Relaxed structures: F-43m ZnS(100) on Pnma Cd2GeAs4(001)

4 cells of ZnS(100) on 1 of Cd2GeAs4(001), with [01-1] along [100]; the film is strained by −2.4% and −4.8% in the plane and +4.3% along its normal. The learned potential PET-MAD placed the film on the substrate, for up to three pairs of terminations. DFT then relaxed up to 6 Å on each side of the interface, with the rest of the substrate held and the rest of the film rigid, and the same atoms of each slab alone.

The interface (32 As, 16 Cd, 8 Ge, 28 S and 28 Zn atoms), relaxed in r2SCAN+rVV10:
112
Lattice="7.2303 0 0 0 7.4164 0 0 0 57.6" pbc="T T F"
As 0.278 3.783 7.049
As 0.272 7.347 7.046
Cd 2.626 0.001 8.182
Cd 2.626 3.703 8.192
Ge 6.765 1.857 8.355
As 6.484 5.564 8.393
As 4.38 1.853 8.928
As 2.921 5.564 10.098
As 0.808 1.851 10.473
Ge 0.538 5.564 10.505
Cd 4.308 0.211 11.127
Cd 4.314 3.505 11.126
As 6.898 0.083 11.702
As 6.901 3.625 11.7
As 3.29 0.098 13.58
As 3.29 3.61 13.58
Cd 0.666 0.19 14.153
Cd 0.666 3.518 14.153
As 4.443 1.854 14.827
Ge 4.191 5.562 14.756
As 6.555 5.562 15.296
As 0.675 1.854 16.321
As 2.787 5.562 16.79
Ge 3.039 1.854 16.861
Cd 6.564 3.898 17.464
Cd 6.564 7.226 17.464
As 3.94 3.806 18.036
As 3.94 7.318 18.036
As 0.325 3.806 19.945
As 0.325 7.318 19.945
Cd 2.949 3.898 20.518
Cd 2.949 7.226 20.518
Ge 6.654 1.854 21.121
As 6.402 5.562 21.192
As 4.29 1.854 21.661
As 2.94 5.562 22.686
As 0.828 1.854 23.155
Ge 0.576 5.562 23.226
Cd 4.281 0.19 23.829
Cd 4.281 3.518 23.829
As 6.905 0.098 24.401
As 6.905 3.61 24.401
As 3.261 0.108 26.3
As 3.256 3.626 26.272
Cd 0.647 0.22 26.907
Cd 0.648 3.447 26.88
As 4.399 1.878 27.525
Ge 4.171 5.562 27.465
As 6.546 5.526 27.956
As 0.699 1.941 29.149
As 2.798 5.573 29.516
Ge 3.085 1.9 29.594
Cd 6.272 0.002 29.852
Cd 6.374 3.889 30.168
As 3.824 7.365 30.828
As 3.845 3.819 30.871
Zn 2.241 3.737 32.834
Zn 5.225 0 32.977
S 1.844 1.672 33.39
S 5.49 2.098 33.403
S 5.538 5.331 33.438
S 1.852 5.798 33.413
Zn 0.077 1.892 34.849
Zn 3.642 1.871 34.853
Zn 0.103 5.568 34.89
Zn 3.661 5.563 34.86
S 0.051 0.029 36.243
S 3.69 0.012 36.238
S 0.074 3.718 36.266
S 3.664 3.717 36.252
Zn 1.864 0.015 37.659
Zn 5.489 0.015 37.675
Zn 1.868 3.721 37.685
Zn 5.484 3.722 37.667
S 1.87 1.868 39.048
S 5.485 1.868 39.048
S 1.87 5.576 39.048
S 5.485 5.576 39.048
Zn 0.062 1.868 40.473
Zn 3.677 1.868 40.473
Zn 0.062 5.576 40.473
Zn 3.677 5.576 40.473
S 0.062 0.014 41.848
S 3.677 0.014 41.848
S 0.062 3.722 41.848
S 3.677 3.722 41.848
Zn 1.87 0.014 43.272
Zn 5.485 0.014 43.272
Zn 1.87 3.722 43.272
Zn 5.485 3.722 43.272
S 1.87 1.868 44.647
S 5.485 1.868 44.647
S 1.87 5.576 44.647
S 5.485 5.576 44.647
Zn 3.677 1.868 46.05
Zn 0.062 5.576 46.05
Zn 0.063 1.867 46.071
Zn 3.678 5.576 46.071
S 3.676 0.031 47.441
S 0.061 3.739 47.441
S 3.675 3.705 47.441
S 0.06 7.413 47.441
Zn 1.869 0.015 48.868
Zn 5.484 0.017 48.867
Zn 1.868 3.725 48.867
Zn 5.484 3.724 48.868
S 1.593 1.869 50.293
S 5.754 1.869 50.297
S 2.139 5.577 50.297
S 5.208 5.578 50.293
Zn 3.674 1.869 50.552
Zn 0.058 5.577 50.552

The strained slab of F-43m ZnS(100) alone (28 S and 28 Zn atoms), relaxed in r2SCAN+rVV10:
56
Lattice="7.2303 0 0 0 7.4164 0 0 0 30.72" pbc="T T F"
Zn 5.456 0.014 6.643
Zn 1.841 3.723 6.643
S 1.842 1.618 6.892
S 5.457 2.118 6.892
S 5.457 5.326 6.892
S 1.842 5.827 6.892
Zn 0.035 1.867 8.357
Zn 3.65 1.868 8.357
Zn 0.035 5.576 8.357
Zn 3.65 5.575 8.357
S 0.023 0.014 9.749
S 3.663 0.013 9.749
S 0.048 3.721 9.749
S 3.638 3.722 9.749
Zn 1.843 0.013 11.162
Zn 5.458 0.013 11.18
Zn 1.843 3.721 11.18
Zn 5.458 3.721 11.162
S 1.843 1.867 12.546
S 5.458 1.867 12.546
S 1.843 5.576 12.546
S 5.458 5.576 12.546
Zn 0.036 1.867 13.97
Zn 3.651 1.867 13.97
Zn 0.036 5.575 13.97
Zn 3.651 5.575 13.97
S 0.036 0.013 15.345
S 3.651 0.013 15.345
S 0.036 3.721 15.345
S 3.651 3.721 15.345
Zn 1.843 0.013 16.77
Zn 5.458 0.013 16.77
Zn 1.843 3.721 16.77
Zn 5.458 3.721 16.77
S 1.843 1.867 18.145
S 5.458 1.867 18.145
S 1.843 5.576 18.145
S 5.458 5.576 18.145
Zn 3.651 1.867 19.548
Zn 0.036 5.576 19.548
Zn 0.036 1.867 19.569
Zn 3.651 5.575 19.569
S 3.65 0.03 20.939
S 0.035 3.739 20.939
S 3.649 3.704 20.939
S 0.034 7.412 20.939
Zn 1.842 0.015 22.365
Zn 5.457 0.016 22.365
Zn 1.842 3.724 22.365
Zn 5.457 3.723 22.365
S 1.566 1.869 23.79
S 5.728 1.868 23.794
S 2.113 5.577 23.794
S 5.182 5.577 23.79
Zn 3.647 1.868 24.05
Zn 0.032 5.576 24.05

The interface (32 As, 16 Cd, 8 Ge, 28 S and 28 Zn atoms), relaxed in r2SCAN+rVV10:
112
Lattice="7.2303 0 0 0 7.4164 0 0 0 60.48" pbc="T T F"
As 0.278 3.783 7.928
As 0.272 7.347 7.925
Cd 2.626 0.001 9.061
Cd 2.626 3.703 9.071
Ge 6.765 1.857 9.233
As 6.484 5.564 9.272
As 4.38 1.853 9.806
As 2.921 5.564 10.977
As 0.808 1.851 11.352
Ge 0.538 5.564 11.383
Cd 4.308 0.211 12.006
Cd 4.314 3.505 12.004
As 6.898 0.083 12.581
As 6.901 3.625 12.578
As 3.29 0.098 14.459
As 3.29 3.61 14.459
Cd 0.666 0.19 15.031
Cd 0.666 3.518 15.031
Ge 4.191 5.562 15.635
As 4.443 1.854 15.706
As 6.555 5.562 16.174
As 0.675 1.854 17.2
Ge 3.039 1.854 17.739
As 2.787 5.562 17.668
Cd 6.564 3.898 18.343
Cd 6.564 7.226 18.343
As 3.94 3.806 18.915
As 3.94 7.318 18.915
As 0.325 3.806 20.824
As 0.325 7.318 20.824
Cd 2.949 3.898 21.397
Cd 2.949 7.226 21.397
Ge 6.654 1.854 22
As 6.402 5.562 22.071
As 4.29 1.854 22.539
As 2.94 5.562 23.565
As 0.828 1.854 24.033
Ge 0.576 5.562 24.104
Cd 4.281 0.19 24.708
Cd 4.281 3.518 24.708
As 6.905 0.098 25.28
As 6.905 3.61 25.28
As 3.202 7.368 27.125
As 3.315 3.5 27.207
Cd 0.597 0.087 27.777
Cd 0.667 3.524 27.761
As 4.456 1.633 28.322
Ge 4.245 5.488 28.323
As 6.573 5.521 28.976
As 0.747 2.012 29.979
Ge 3.118 1.657 30.393
As 2.97 5.379 30.487
Cd 6.455 0.009 30.848
As 4.503 3.571 31.164
As 3.937 7.225 31.838
Cd 0.486 3.816 31.978
S 0.482 6.425 32.82
S 4.158 3.381 33.338
Zn 2.454 6.922 33.945
Zn 6.374 3.106 34.238
Zn 1.933 3.196 34.262
Zn 6.365 6.703 34.553
S 2.34 1.262 35.517
S 5.992 1.237 35.605
S 2.363 5.114 35.571
S 6.008 4.865 35.774
Zn 0.59 1.246 37.03
Zn 4.131 1.26 36.989
Zn 0.64 5.014 37.094
Zn 4.108 4.955 37.051
S 0.587 3.111 38.407
S 4.175 3.091 38.407
S 4.18 6.834 38.405
S 0.575 6.855 38.448
Zn 2.379 3.117 39.84
Zn 5.994 3.117 39.84
Zn 2.379 6.825 39.84
Zn 5.994 6.825 39.84
S 2.379 1.263 41.215
S 5.994 1.263 41.215
S 2.379 4.972 41.215
S 5.994 4.972 41.215
Zn 0.572 1.263 42.64
Zn 4.187 1.263 42.64
Zn 0.572 4.971 42.64
Zn 4.187 4.971 42.64
S 0.572 3.117 44.015
S 4.187 3.117 44.015
S 0.572 6.826 44.015
S 4.187 6.826 44.015
Zn 2.379 3.117 45.439
Zn 5.994 3.117 45.439
Zn 2.379 6.825 45.439
Zn 5.994 6.825 45.439
S 2.377 1.264 46.798
S 5.992 1.263 46.826
S 2.377 4.972 46.826
S 5.992 4.972 46.798
Zn 0.594 1.266 48.236
Zn 4.16 1.266 48.234
Zn 0.545 4.975 48.234
Zn 4.209 4.974 48.236
S 0.568 3.12 49.618
S 4.185 3.12 49.621
S 0.57 6.828 49.621
S 4.183 6.828 49.618
Zn 5.994 2.685 50.978
Zn 2.376 3.548 50.979
Zn 2.379 6.394 50.978
Zn 5.992 7.256 50.979
S 5.988 1.262 52.605
S 2.373 4.971 52.605

The strained slab of F-43m ZnS(100) alone (28 S and 28 Zn atoms), relaxed in r2SCAN+rVV10:
56
Lattice="7.2303 0 0 0 7.4164 0 0 0 33.6" pbc="T T F"
S 4.195 3.114 6.802
S 0.58 6.822 6.802
Zn 2.793 3.116 8.455
Zn 5.595 3.112 8.457
Zn 1.98 6.824 8.456
Zn 6.408 6.819 8.455
S 2.388 1.261 9.782
S 6.003 1.257 9.782
S 2.388 4.97 9.782
S 6.003 4.966 9.783
Zn 4.196 1.24 11.214
Zn 0.58 1.278 11.215
Zn 0.581 4.948 11.214
Zn 4.196 4.987 11.215
S 0.581 3.113 12.597
S 4.197 3.113 12.581
S 0.581 6.821 12.581
S 4.196 6.822 12.597
Zn 2.389 3.113 14.011
Zn 6.004 3.113 14.011
Zn 2.389 6.821 14.011
Zn 6.004 6.821 14.011
S 2.389 1.259 15.386
S 6.004 1.259 15.386
S 2.389 4.967 15.386
S 6.004 4.967 15.386
Zn 0.582 1.259 16.811
Zn 4.197 1.259 16.811
Zn 0.582 4.967 16.811
Zn 4.197 4.967 16.811
S 0.582 3.113 18.186
S 4.197 3.113 18.186
S 0.582 6.821 18.186
S 4.197 6.821 18.186
Zn 2.389 3.113 19.61
Zn 6.004 3.113 19.61
Zn 2.389 6.821 19.61
Zn 6.004 6.821 19.61
S 2.387 1.259 20.969
S 6.002 1.259 20.997
S 2.387 4.967 20.997
S 6.002 4.967 20.969
Zn 0.604 1.261 22.407
Zn 4.17 1.262 22.405
Zn 0.555 4.97 22.405
Zn 4.219 4.969 22.407
S 0.578 3.115 23.789
S 4.195 3.115 23.792
S 0.58 6.824 23.792
S 4.193 6.824 23.789
Zn 6.004 2.681 25.149
Zn 2.386 3.544 25.149
Zn 2.389 6.389 25.149
Zn 6.001 7.252 25.149
S 5.998 1.258 26.776
S 2.383 4.966 26.776
